Relaxed surfaces of BeZn3Te4 (I-42m)

Miller indices refer to the conventional cell with roughly a = 6.0 Å, c = 11.9 Å. A slab's termination, or an adsorbate's site, needn't be the most stable one. Unless it was free, the lattice is the bulk crystal's, which may come from another functional.

A (102) slab (5 Be, 20 Te and 15 Zn atoms), relaxed in r2SCAN+rVV10:
40
Lattice="5.9713 0 0 0 16.8731 0 0 0 22.8959" pbc="T T F"
Te 1.466 4.246 6.935
Te 1.514 8.588 7.05
Te 1.576 12.521 7.053
Te 1.306 16.85 7.165
Zn 2.65 2.1 7.736
Zn 2.651 6.387 7.712
Zn 2.655 14.743 7.747
Be 2.669 10.539 7.771
Zn 0.178 4.227 9.223
Te 4.684 2.025 9.329
Zn 0.134 8.445 9.29
Te 4.506 10.558 9.278
Zn 0.146 12.649 9.254
Te 4.665 14.849 9.342
Be 0.099 16.866 9.286
Te 4.542 6.317 9.45
Te 1.491 0.012 11.349
Zn 3.09 2.108 11.413
Te 1.665 4.318 11.423
Be 3.113 6.323 11.448
Zn 3.077 14.76 11.448
Te 1.665 8.329 11.473
Zn 3.09 10.539 11.483
Te 1.491 12.634 11.546
Te 4.542 6.329 13.446
Te 4.506 2.089 13.618
Zn 0.134 4.201 13.606
Te 4.684 10.622 13.567
Be 0.099 12.654 13.61
Te 4.665 14.671 13.554
Zn 0.146 16.871 13.642
Zn 0.178 8.419 13.673
Be 2.669 2.108 15.125
Zn 2.655 14.776 15.149
Zn 2.651 6.26 15.184
Zn 2.65 10.546 15.16
Te 1.306 12.67 15.731
Te 1.576 0.126 15.843
Te 1.514 4.058 15.845
Te 1.466 8.4 15.961

A (110) slab (3 Be, 12 Te and 9 Zn atoms), relaxed in r2SCAN+rVV10 with the first 8 atoms held:
24
Lattice="7.3039 0 0 -2.422 6.8906 0 0 0 24.9272" pbc="T T F"
Be 0 0 11.352
Te -0.009 2.457 11.352
Zn 2.441 3.445 11.352
Te 2.561 6.084 11.352
Te -1.257 6.065 13.352
Zn 3.652 0 13.464
Zn -1.211 3.445 13.464
Te 3.606 2.62 13.575
Te 0.052 2.705 6.933
Te 2.347 5.944 6.933
Zn 6.961 0.243 7.64
Be 2.116 3.676 7.651
Te 3.63 2.603 9.145
Zn -1.159 3.415 9.156
Zn 1.276 6.852 9.156
Te -1.219 6.039 9.4
Te 0.137 2.61 15.562
Be 2.461 3.431 15.627
Te 2.465 5.896 15.562
Zn -2.365 6.85 15.647
Zn 3.296 0.222 17.167
Zn 5.765 3.707 17.167
Te 3.471 2.716 17.731
Te -1.345 6.128 17.961

A (001) slab (3 Be, 12 Te and 9 Zn atoms), relaxed in r2SCAN+rVV10:
24
Lattice="5.9713 0 0 0 5.9713 0 0 0 32.1392" pbc="T T F"
Zn 0 2.986 8.428
Te 4.176 1.367 8.587
Te 1.795 4.604 8.587
Zn 0 0 10.075
Be 2.986 2.986 10.095
Te 1.551 1.589 11.538
Te 4.421 4.382 11.538
Zn 2.986 0 13.064
Zn 0 2.986 13.115
Te 4.55 1.408 14.642
Te 1.421 4.563 14.642
Be 0 0 16.07
Zn 2.986 2.986 16.07
Te 1.421 1.408 17.497
Te 4.55 4.563 17.497
Zn 0 2.986 19.025
Zn 2.986 0 19.075
Te 4.421 1.589 20.602
Te 1.551 4.382 20.602
Be 2.986 2.986 22.044
Zn 0 0 22.064
Te 1.795 1.367 23.553
Te 4.176 4.604 23.553
Zn 0 2.986 23.711

A (110) slab (5 Be, 20 Te and 15 Zn atoms), relaxed in r2SCAN+rVV10 with the first 16 atoms held:
40
Lattice="7.3039 0 0 -2.422 6.8906 0 0 0 33.3719" pbc="T T F"
Te -1.257 6.065 13.352
Zn 3.652 0 13.464
Zn -1.211 3.445 13.464
Te 3.606 2.62 13.575
Zn 0 0 15.575
Te 0.12 2.639 15.575
Be 2.441 3.445 15.575
Te 2.432 5.903 15.575
Te 3.606 2.62 17.575
Zn 3.652 0 17.686
Zn -1.211 3.445 17.686
Te -1.257 6.065 17.797
Be 0 0 19.797
Te -0.009 2.457 19.797
Zn 2.441 3.445 19.797
Te 2.561 6.084 19.797
Te 0.044 2.71 6.92
Te 2.34 5.95 6.92
Zn 6.953 0.249 7.633
Be 2.106 3.683 7.641
Te 3.612 2.615 9.148
Zn -1.179 3.429 9.131
Zn 1.256 6.866 9.131
Te -1.233 6.048 9.401
Te -0.024 2.466 11.324
Te 2.547 6.096 11.324
Be 7.301 0.002 11.375
Zn 2.431 3.452 11.372
Te -1.264 6.07 21.816
Zn 3.651 0.01 21.895
Zn 6.083 3.443 21.895
Te 3.588 2.633 22.036
Te 0.12 2.621 24.009
Te 2.449 5.908 24.009
Be 2.442 3.445 24.085
Zn -2.384 6.863 24.105
Zn 3.277 0.237 25.609
Zn 5.745 3.72 25.609
Te 3.455 2.727 26.184
Te -1.357 6.136 26.413

A (102) slab (8 Be, 32 Te and 24 Zn atoms), relaxed in r2SCAN+rVV10 with the first 18 atoms held:
64
Lattice="5.9713 0 0 0 16.8731 0 0 0 29.2233" pbc="T T F"
Te 1.414 12.639 11.548
Te 4.4 6.331 13.457
Te 4.557 10.637 13.546
Zn 0 4.21 13.557
Zn 0 8.428 13.557
Be 0 12.647 13.557
Te 4.557 14.656 13.569
Zn 0 16.865 13.557
Te 4.4 2.089 13.657
Te 1.414 12.654 15.567
Te 1.571 0.087 15.655
Be 2.986 2.097 15.666
Te 1.571 4.106 15.678
Zn 2.986 6.315 15.666
Zn 2.986 10.533 15.666
Zn 2.986 14.752 15.666
Te 1.414 8.413 15.766
Te 4.4 2.104 17.676
Te 1.369 4.245 6.937
Te 1.423 8.588 7.036
Te 1.478 12.527 7.058
Te 1.209 16.851 7.16
Zn 2.551 6.387 7.719
Zn 2.55 2.1 7.751
Be 2.573 10.542 7.767
Zn 2.559 14.748 7.76
Zn 0.068 4.224 9.214
Zn 0.03 8.445 9.265
Te 4.41 10.562 9.275
Zn 0.051 12.655 9.261
Be 5.97 16.87 9.277
Te 4.577 2.025 9.356
Te 4.568 14.852 9.36
Te 4.438 6.317 9.463
Te 1.402 0.015 11.33
Te 1.557 4.316 11.414
Te 1.563 8.33 11.444
Zn 2.987 2.114 11.457
Be 2.988 6.32 11.46
Zn 2.979 10.536 11.475
Zn 2.978 14.767 11.472
Zn 5.964 4.208 17.748
Te 4.549 6.413 17.78
Be 0.003 8.424 17.763
Te 4.543 10.428 17.809
Zn 0.001 12.629 17.766
Zn 5.963 16.85 17.751
Te 4.387 14.729 17.893
Te 1.452 8.426 19.76
Te 1.425 4.182 19.949
Te 1.591 12.719 19.867
Be 2.985 14.747 19.946
Te 1.582 16.765 19.863
Zn 3.037 2.089 19.962
Zn 3.015 6.299 19.958
Zn 3.054 10.519 20.009
Be 5.558 4.202 21.456
Zn 5.537 8.357 21.505
Zn 5.535 12.644 21.473
Zn 5.545 16.869 21.464
Te 4.194 14.765 22.064
Te 4.464 2.216 22.165
Te 4.409 6.155 22.188
Te 4.355 10.499 22.286
